Relaxed surfaces of Ir3Pt2Sn4Bi2 (P-3m1)

Miller indices refer to the conventional cell with roughly a = 4.0 Å, c = 17.0 Å. A slab's termination, or an adsorbate's site, needn't be the most stable one. Unless it was free, the lattice is the bulk crystal's, which may come from another functional.

A (0001) slab (2 Bi, 3 Ir, 2 Pt and 4 Sn atoms), relaxed in RPBE:
11
Lattice="4.0109 0 0 -2.0055 3.4736 0 0 0 28.9824" pbc="T T F"
Bi 2.005 1.158 7.098
Pt 0 0 8.729
Sn 0 2.316 10.223
Ir 0 0 11.654
Sn 2.005 1.158 13.062
Ir 0 0 14.491
Sn 0 2.316 15.92
Ir 0 0 17.328
Sn 2.005 1.158 18.759
Pt 0 0 20.253
Bi 0 2.316 21.884

A (0001) slab with H added as an adsorbate (6 Bi, 1 H, 9 Ir, 6 Pt and 12 Sn atoms), relaxed in RPBE with the first 18 atoms held:
34
Lattice="0 6.9471 0 -6.0164 3.4736 0 0 0 28.9824" pbc="T T F"
Bi -2.005 1.158 5.848
Bi -4.011 4.631 5.848
Bi 0 4.631 5.848
Pt 0 0 7.479
Pt -2.005 3.474 7.479
Pt -4.011 6.947 7.479
Sn -4.011 2.316 8.973
Sn 0 2.316 8.973
Sn -2.005 5.789 8.973
Ir 0 0 10.404
Ir -2.005 3.474 10.404
Ir -4.011 6.947 10.404
Sn -2.005 1.158 11.812
Sn -4.011 4.631 11.812
Sn 0 4.631 11.812
Ir 0 0 13.241
Ir -2.005 3.474 13.241
Ir -4.011 6.947 13.241
Sn -4.01 2.321 14.679
Sn 0 2.309 14.675
Sn -2.007 5.795 14.679
Ir 0 0.003 16.114
Ir -2.002 3.477 16.076
Ir -4.015 6.95 16.076
Sn -4.008 4.627 17.491
Sn 0 4.643 17.537
Sn -2.009 8.101 17.491
Pt -2.029 3.451 18.963
Pt -3.987 6.924 18.963
Pt 0 0.045 19.064
H 0 0.68 20.57
Bi -2.011 5.72 20.636
Bi -4.005 9.193 20.636
Bi 0 2.91 20.83

A (0001) slab with H added as an adsorbate (6 Bi, 1 H, 9 Ir, 6 Pt and 12 Sn atoms), relaxed in RPBE with the first 18 atoms held:
34
Lattice="0 6.9471 0 -6.0164 3.4736 0 0 0 28.9824" pbc="T T F"
Bi -2.005 1.158 5.848
Bi -4.011 4.631 5.848
Bi 0 4.631 5.848
Pt 0 0 7.479
Pt -2.005 3.474 7.479
Pt -4.011 6.947 7.479
Sn -4.011 2.316 8.973
Sn 0 2.316 8.973
Sn -2.005 5.789 8.973
Ir 0 0 10.404
Ir -2.005 3.474 10.404
Ir -4.011 6.947 10.404
Sn -2.005 1.158 11.812
Sn -4.011 4.631 11.812
Sn 0 4.631 11.812
Ir 0 0 13.241
Ir -2.005 3.474 13.241
Ir -4.011 6.947 13.241
Sn -4.011 2.316 14.683
Sn 0 2.316 14.679
Sn -2.005 5.789 14.683
Ir 0 0.002 16.095
Ir -2.004 3.473 16.095
Ir -4.012 6.946 16.095
Sn -1.979 1.173 17.494
Sn -4.037 4.646 17.494
Sn 0 4.601 17.494
Pt -2.126 3.543 19.026
Pt 0 6.808 19.026
Pt -3.89 7.017 19.026
Bi 0 2.316 20.354
Bi -4.011 2.316 20.723
Bi -2.005 5.789 20.723
H 0 2.316 22.211

A (0001) slab with O added as an adsorbate (6 Bi, 9 Ir, 1 O, 6 Pt and 12 Sn atoms), relaxed in RPBE with the first 18 atoms held:
34
Lattice="0 6.9471 0 -6.0164 3.4736 0 0 0 28.9824" pbc="T T F"
Bi -2.005 1.158 5.848
Bi -4.011 4.631 5.848
Bi 0 4.631 5.848
Pt 0 0 7.479
Pt -2.005 3.474 7.479
Pt -4.011 6.947 7.479
Sn -4.011 2.316 8.973
Sn 0 2.316 8.973
Sn -2.005 5.789 8.973
Ir 0 0 10.404
Ir -2.005 3.474 10.404
Ir -4.011 6.947 10.404
Sn -2.005 1.158 11.812
Sn -4.011 4.631 11.812
Sn 0 4.631 11.812
Ir 0 0 13.241
Ir -2.005 3.474 13.241
Ir -4.011 6.947 13.241
Sn 0 2.349 14.672
Sn -1.977 5.773 14.672
Sn -4.04 9.246 14.672
Ir 0 0.088 16.106
Ir -2.081 3.43 16.106
Ir -3.935 6.903 16.106
Sn 0 4.631 17.324
Sn -2.006 1.158 17.636
Sn -4.011 4.631 17.636
Pt -1.847 3.565 18.991
Pt 0 6.764 18.992
Pt -4.169 7.039 18.992
Bi -0.001 2.617 20.864
Bi -1.745 5.638 20.864
Bi -4.274 9.111 20.865
O -0.001 4.631 21.976

A (0001) slab with O added as an adsorbate (6 Bi, 9 Ir, 1 O, 6 Pt and 12 Sn atoms), relaxed in RPBE with the first 18 atoms held:
34
Lattice="0 6.9471 0 -6.0164 3.4736 0 0 0 28.9824" pbc="T T F"
Bi -2.005 1.158 5.848
Bi -4.011 4.631 5.848
Bi 0 4.631 5.848
Pt 0 0 7.479
Pt -2.005 3.474 7.479
Pt -4.011 6.947 7.479
Sn -4.011 2.316 8.973
Sn 0 2.316 8.973
Sn -2.005 5.789 8.973
Ir 0 0 10.404
Ir -2.005 3.474 10.404
Ir -4.011 6.947 10.404
Sn -2.005 1.158 11.812
Sn -4.011 4.631 11.812
Sn 0 4.631 11.812
Ir 0 0 13.241
Ir -2.005 3.474 13.241
Ir -4.011 6.947 13.241
Sn -4.014 2.319 14.681
Sn -0.001 2.304 14.669
Sn -1.995 5.795 14.677
Ir -6.006 3.471 16.124
Ir -1.99 3.479 16.079
Ir -4.015 6.934 16.078
Sn -3.99 4.621 17.524
Sn -5.997 8.103 17.521
Sn -2.037 8.113 17.476
Pt -0.086 0.053 18.953
Pt -1.964 3.45 18.994
Pt -3.994 6.926 19.01
Bi -1.983 5.717 20.635
Bi -5.921 5.779 20.673
Bi -3.507 2.052 20.886
O -5.353 3.205 20.938

A (0001) slab (6 Bi, 9 Ir, 6 Pt and 12 Sn atoms), relaxed in RPBE with the first 18 atoms held:
33
Lattice="0 6.9471 0 -6.0164 3.4736 0 0 0 28.9824" pbc="T T F"
Bi -2.005 1.158 5.848
Bi -4.011 4.631 5.848
Bi 0 4.631 5.848
Pt 0 0 7.479
Pt -2.005 3.474 7.479
Pt -4.011 6.947 7.479
Sn -4.011 2.316 8.973
Sn 0 2.316 8.973
Sn -2.005 5.789 8.973
Ir 0 0 10.404
Ir -2.005 3.474 10.404
Ir -4.011 6.947 10.404
Sn -2.005 1.158 11.812
Sn -4.011 4.631 11.812
Sn 0 4.631 11.812
Ir 0 0 13.241
Ir -2.005 3.474 13.241
Ir -4.011 6.947 13.241
Sn -4.01 2.316 14.676
Sn 0 2.314 14.677
Sn -2.007 5.79 14.677
Ir -2.004 3.474 16.083
Ir -4.013 6.949 16.082
Ir 0 6.944 16.082
Sn -4.012 4.632 17.502
Sn -0.001 4.631 17.514
Sn -2.005 8.104 17.502
Pt 0.001 0.006 19.009
Pt -2.011 3.47 19.008
Pt -4.006 6.945 19.009
Bi 0 2.321 20.642
Bi -2.001 5.786 20.642
Bi -4.015 9.261 20.644
